Relaxed crystal structures

BiTi2O5 (P4/mmm), relaxed in r2SCAN+U+rVV10:
{"group": "P4/mmm", "cell": {"a": 3.786, "c": 7.995}, "sites": [["Bi", "1a", 0, 0, 0], ["Ti", "2h", 0.5, 0.5, 0.2743], ["O", "1d", 0.5, 0.5, 0.5], ["O", "4i", 0, 0.5, 0.189]]}

BiTi2O5 (Pbam), relaxed in r2SCAN+U+rVV10:
{"group": "Pbam", "cell": {"a": 7.767, "b": 8.574, "c": 5.967}, "sites": [["Bi", "4g", 0.1674, 0.1609, 0], ["Ti", "4f", 0, 0.5, 0.255], ["Ti", "4h", 0.3804, 0.3566, 0.5], ["O", "4e", 0, 0, 0.2934], ["O", "4g", 0.1673, 0.4435, 0], ["O", "4h", 0.1609, 0.4114, 0.5], ["O", "8i", 0.3799, 0.204, 0.2592]]}

BiTi2O5 (C2/m), relaxed in r2SCAN+U+rVV10:
{"group": "C2/m", "cell": {"a": 17.277, "b": 3.756, "c": 6.426, "beta": 94.23}, "sites": [["Bi", "4i", 0.0412, 0.5, 0.795], ["Ti", "4i", 0.1421, 0, 0.2601], ["Ti", "4i", 0.2181, 0, 0.8048], ["O", "4i", 0.1657, 0.5, 0.2354], ["O", "4i", 0.2416, 0.5, 0.854], ["O", "4i", 0.1201, 0, 0.9339], ["O", "4i", 0.0385, 0, 0.2848], ["O", "4i", 0.1772, 0, 0.5457]]}

BiTi2O5 (C2/m), relaxed in r2SCAN+U+rVV10:
{"group": "I2/m", "cell": {"a": 11.935, "b": 3.758, "c": 9.916, "beta": 87.75}, "sites": [["Bi", "4i", 0.0588, 0.5, 0.14], ["Ti", "4i", 0.211, 0, 0.8805], ["Ti", "4i", 0.4178, 0.5, 0.9071], ["O", "4i", 0.243, 0.5, 0.8495], ["O", "4i", 0.378, 0, 0.8963], ["O", "4i", 0.1617, 0, 0.0526], ["O", "4i", 0.0648, 0, 0.8048], ["O", "4i", 0.4289, 0.5, 0.0942]]}

BiTi2O5 (C2/m), relaxed in r2SCAN+U+rVV10:
{"group": "C2/m", "cell": {"a": 29.095, "b": 3.808, "c": 3.835, "beta": 93.9}, "sites": [["Bi", "4i", 0.9525, 0, 0.7803], ["Ti", "4i", 0.8712, 0.5, 0.0804], ["Ti", "4i", 0.7907, 0.5, 0.5265], ["O", "4i", 0.8588, 0.5, 0.556], ["O", "4i", 0.7773, 0, 0.5154], ["O", "4i", 0.8035, 0.5, 0.0293], ["O", "4i", 0.9403, 0.5, 0.0473], ["O", "4i", 0.8841, 0, 0.0546]]}

BiTi2O5 (P-1), relaxed in r2SCAN+U+rVV10:
{"group": "P-1", "cell": {"a": 3.787, "b": 3.796, "c": 57.974, "alpha": 87.97, "beta": 91.3, "gamma": 90.15}, "sites": [["O", "2i", 0.2497, 0.7495, 0.0001], ["Bi", "2i", 0.2625, 0.2283, 0.0219], ["O", "2i", 0.7524, 0.7516, 0.0378], ["Ti", "2i", 0.7654, 0.7278, 0.0683], ["O", "2i", 0.268, 0.7573, 0.0766], ["O", "2i", 0.767, 0.243, 0.0752], ["Bi", "2i", 0.2794, 0.1215, 0.1052], ["O", "2i", 0.7798, 0.7948, 0.1108], ["Ti", "2i", 0.7926, 0.7271, 0.1454], ["O", "2i", 0.2899, 0.7594, 0.1396], ["O", "2i", 0.7939, 0.2376, 0.1516], ["Ti", "2i", 0.8056, 0.2162, 0.1862], ["O", "2i", 0.8035, 0.7207, 0.1796], ["O", "2i", 0.3081, 0.2135, 0.1931], ["Ti", "2i", 0.3199, 0.1957, 0.2273], ["O", "2i", 0.8175, 0.1992, 0.2204], ["O", "2i", 0.3223, 0.6918, 0.2342], ["Ti", "2i", 0.3342, 0.6734, 0.2683], ["O", "2i", 0.3318, 0.1771, 0.2615], ["O", "2i", 0.8366, 0.6697, 0.2753], ["Ti", "2i", 0.8487, 0.6511, 0.3095], ["O", "2i", 0.3461, 0.6549, 0.3026], ["O", "2i", 0.8508, 0.1474, 0.3164], ["Ti", "2i", 0.861, 0.1291, 0.3505], ["O", "2i", 0.8598, 0.6327, 0.3436], ["O", "2i", 0.3645, 0.1255, 0.3573], ["Ti", "2i", 0.3638, 0.1059, 0.3915], ["O", "2i", 0.8756, 0.1096, 0.3849], ["O", "2i", 0.3946, 0.6024, 0.398], ["O", "2i", 0.4274, 0.0884, 0.4263], ["Bi", "2i", 0.7093, 0.5869, 0.4334], ["Bi", "2i", 0.3403, 0.3242, 0.4789]]}

BiTi2O5 (P-1), relaxed in r2SCAN+U+rVV10:
{"group": "P-1", "cell": {"a": 3.801, "b": 3.811, "c": 56.519, "alpha": 89.4, "beta": 88.44, "gamma": 90.03}, "sites": [["Bi", "2i", 0.2426, 0.2484, 0.0158], ["Bi", "2i", 0.7295, 0.7404, 0.0557], ["Bi", "2i", 0.2368, 0.2135, 0.1018], ["Bi", "2i", 0.1285, 0.1611, 0.1873], ["Ti", "2i", 0.6435, 0.7533, 0.1497], ["Ti", "2i", 0.6114, 0.7789, 0.2279], ["Ti", "2i", 0.5933, 0.2843, 0.2696], ["Ti", "2i", 0.0765, 0.2798, 0.3115], ["Ti", "2i", 0.0595, 0.7731, 0.3533], ["Ti", "2i", 0.5426, 0.7664, 0.3953], ["Ti", "2i", 0.5255, 0.2599, 0.4371], ["Ti", "2i", 0.0085, 0.2533, 0.4791], ["O", "2i", 0.2146, 0.7418, 0.0788], ["O", "2i", 0.7146, 0.241, 0.0788], ["O", "2i", 0.6432, 0.7715, 0.1184], ["O", "2i", 0.1388, 0.7887, 0.1579], ["O", "2i", 0.6373, 0.2738, 0.1563], ["O", "2i", 0.625, 0.8377, 0.1925], ["O", "2i", 0.1133, 0.8097, 0.222], ["O", "2i", 0.6083, 0.293, 0.234], ["O", "2i", 0.5964, 0.7865, 0.2628], ["O", "2i", 0.0908, 0.2844, 0.2764], ["O", "2i", 0.5794, 0.2806, 0.3044], ["O", "2i", 0.0738, 0.7785, 0.3183], ["O", "2i", 0.0624, 0.2741, 0.3463], ["O", "2i", 0.5568, 0.772, 0.3602], ["O", "2i", 0.0454, 0.7675, 0.3883], ["O", "2i", 0.5398, 0.2654, 0.4021], ["O", "2i", 0.5283, 0.761, 0.4302], ["O", "2i", 0.0227, 0.2588, 0.444], ["O", "2i", 0.5113, 0.2544, 0.4721], ["O", "2i", 0.0057, 0.7522, 0.486]]}

BiTi2O5 (P-1), relaxed in r2SCAN+U+rVV10:
{"group": "P-1", "cell": {"a": 3.796, "b": 3.807, "c": 71.531, "alpha": 89.53, "beta": 88.72, "gamma": 90.02}, "sites": [["Bi", "2i", 0.7427, 0.747, 0.0182], ["Bi", "2i", 0.2289, 0.2422, 0.0502], ["Bi", "2i", 0.7204, 0.7341, 0.0823], ["Bi", "2i", 0.2286, 0.2103, 0.1183], ["Bi", "2i", 0.1336, 0.159, 0.186], ["Ti", "2i", 0.6458, 0.7494, 0.1563], ["Ti", "2i", 0.6197, 0.7798, 0.2183], ["Ti", "2i", 0.6045, 0.2864, 0.2513], ["Ti", "2i", 0.0907, 0.283, 0.2844], ["Ti", "2i", 0.0767, 0.7779, 0.3175], ["Ti", "2i", 0.5627, 0.7729, 0.3508], ["Ti", "2i", 0.5489, 0.2678, 0.3839], ["Ti", "2i", 0.0349, 0.2628, 0.4171], ["Ti", "2i", 0.0209, 0.7576, 0.4502], ["Ti", "2i", 0.507, 0.7525, 0.4835], ["O", "2i", 0.25, 0.75, -0.0001], ["O", "2i", 0.2083, 0.7348, 0.1003], ["O", "2i", 0.7087, 0.2345, 0.1003], ["O", "2i", 0.6445, 0.7653, 0.1316], ["O", "2i", 0.1419, 0.7843, 0.1629], ["O", "2i", 0.6406, 0.2694, 0.1617], ["O", "2i", 0.6305, 0.8354, 0.1904], ["O", "2i", 0.1208, 0.8101, 0.2137], ["O", "2i", 0.6167, 0.2937, 0.2233], ["O", "2i", 0.607, 0.7882, 0.246], ["O", "2i", 0.1023, 0.2867, 0.2567], ["O", "2i", 0.593, 0.2837, 0.2789], ["O", "2i", 0.0883, 0.7822, 0.2899], ["O", "2i", 0.079, 0.2788, 0.312], ["O", "2i", 0.5744, 0.7771, 0.323], ["O", "2i", 0.065, 0.7737, 0.3452], ["O", "2i", 0.5604, 0.272, 0.3562], ["O", "2i", 0.5512, 0.7686, 0.3784], ["O", "2i", 0.0465, 0.267, 0.3894], ["O", "2i", 0.5372, 0.2635, 0.4116], ["O", "2i", 0.0325, 0.7619, 0.4226], ["O", "2i", 0.0233, 0.2585, 0.4447], ["O", "2i", 0.5186, 0.7568, 0.4557], ["O", "2i", 0.0093, 0.7533, 0.4779], ["O", "2i", 0.5046, 0.2517, 0.4889]]}

BiTi2O5 (P21/m), relaxed in r2SCAN+U+rVV10:
{"group": "P2_1/m", "cell": {"a": 3.815, "b": 3.799, "c": 43.99, "beta": 92.05}, "sites": [["Bi", "2e", 0.2022, 0.25, 0.1508], ["Bi", "2e", 0.2134, 0.25, 0.9112], ["Bi", "2e", 0.2582, 0.25, 0.0187], ["Ti", "2e", 0.0333, 0.25, 0.5807], ["Ti", "2e", 0.1357, 0.25, 0.7959], ["Ti", "2e", 0.4224, 0.25, 0.3116], ["Ti", "2e", 0.5111, 0.25, 0.527], ["Ti", "2e", 0.6021, 0.25, 0.7423], ["Ti", "2e", 0.9444, 0.25, 0.3653], ["O", "2e", 0.0148, 0.25, 0.5358], ["O", "2e", 0.0519, 0.25, 0.6258], ["O", "2e", 0.1005, 0.25, 0.841], ["O", "2e", 0.1043, 0.25, 0.7508], ["O", "2e", 0.4027, 0.25, 0.2666], ["O", "2e", 0.4408, 0.25, 0.3565], ["O", "2e", 0.4925, 0.25, 0.4819], ["O", "2e", 0.5297, 0.25, 0.5719], ["O", "2e", 0.5814, 0.25, 0.6974], ["O", "2e", 0.6177, 0.25, 0.7877], ["O", "2e", 0.6997, 0.25, 0.8896], ["O", "2e", 0.8087, 0.25, 0.112], ["O", "2e", 0.8895, 0.25, 0.1965], ["O", "2e", 0.9259, 0.25, 0.3204], ["O", "2e", 0.963, 0.25, 0.4103]]}

BiTi2O5 (P-1), relaxed in r2SCAN+U+rVV10:
{"group": "P-1", "cell": {"a": 3.816, "b": 3.829, "c": 69.938, "alpha": 88.26, "beta": 90.26, "gamma": 90.08}, "sites": [["Bi", "2i", 0.2511, 0.2414, 0.0139], ["Bi", "2i", 0.7537, 0.7254, 0.0436], ["Bi", "2i", 0.2566, 0.2037, 0.081], ["Bi", "2i", 0.3066, 0.1278, 0.1518], ["Bi", "2i", 0.2292, 0.0399, 0.2175], ["Ti", "2i", 0.7566, 0.6831, 0.1229], ["Ti", "2i", 0.7281, 0.6525, 0.1873], ["Ti", "2i", 0.7298, 0.6286, 0.2485], ["Ti", "2i", 0.7317, 0.1211, 0.2818], ["Ti", "2i", 0.2346, 0.102, 0.3152], ["Ti", "2i", 0.2373, 0.5836, 0.3486], ["Ti", "2i", 0.7402, 0.565, 0.3823], ["Ti", "2i", 0.743, 0.0464, 0.4158], ["Ti", "2i", 0.2458, 0.0279, 0.4496], ["Ti", "2i", 0.2486, 0.5093, 0.4831], ["O", "2i", 0.2554, 0.7126, 0.0644], ["O", "2i", 0.7553, 0.2123, 0.0644], ["O", "2i", 0.7586, 0.6924, 0.0985], ["O", "2i", 0.2519, 0.6901, 0.1314], ["O", "2i", 0.7456, 0.1828, 0.1314], ["O", "2i", 0.7052, 0.702, 0.1608], ["O", "2i", 0.2233, 0.7018, 0.1919], ["O", "2i", 0.7175, 0.1834, 0.1896], ["O", "2i", 0.7264, 0.7222, 0.2184], ["O", "2i", 0.2288, 0.6538, 0.2423], ["O", "2i", 0.7294, 0.1393, 0.2517], ["O", "2i", 0.7314, 0.6239, 0.2756], ["O", "2i", 0.2322, 0.1175, 0.2863], ["O", "2i", 0.7341, 0.1057, 0.3092], ["O", "2i", 0.235, 0.5995, 0.3201], ["O", "2i", 0.2369, 0.0868, 0.3429], ["O", "2i", 0.7378, 0.5808, 0.3538], ["O", "2i", 0.2397, 0.5682, 0.3766], ["O", "2i", 0.7406, 0.0622, 0.3875], ["O", "2i", 0.7425, 0.5496, 0.4103], ["O", "2i", 0.2434, 0.0435, 0.4212], ["O", "2i", 0.7453, 0.031, 0.444], ["O", "2i", 0.2462, 0.5249, 0.4549], ["O", "2i", 0.2481, 0.0123, 0.4777], ["O", "2i", 0.7491, 0.5063, 0.4886]]}

BiTi2O5 (C2/m), relaxed in r2SCAN+U+rVV10:
{"group": "C2/m", "cell": {"a": 12.341, "b": 3.724, "c": 9.384, "beta": 101.13}, "sites": [["Bi", "4i", 0.8766, 0, 0.011], ["Ti", "4i", 0.7047, 0, 0.3518], ["Ti", "4i", 0.9122, 0.5, 0.3574], ["O", "4i", 0.7443, 0.5, 0.3935], ["O", "4i", 0.8711, 0, 0.3495], ["O", "4i", 0.0665, 0.5, 0.416], ["O", "4i", 0.6535, 0, 0.1634], ["O", "4i", 0.9052, 0.5, 0.1588]]}
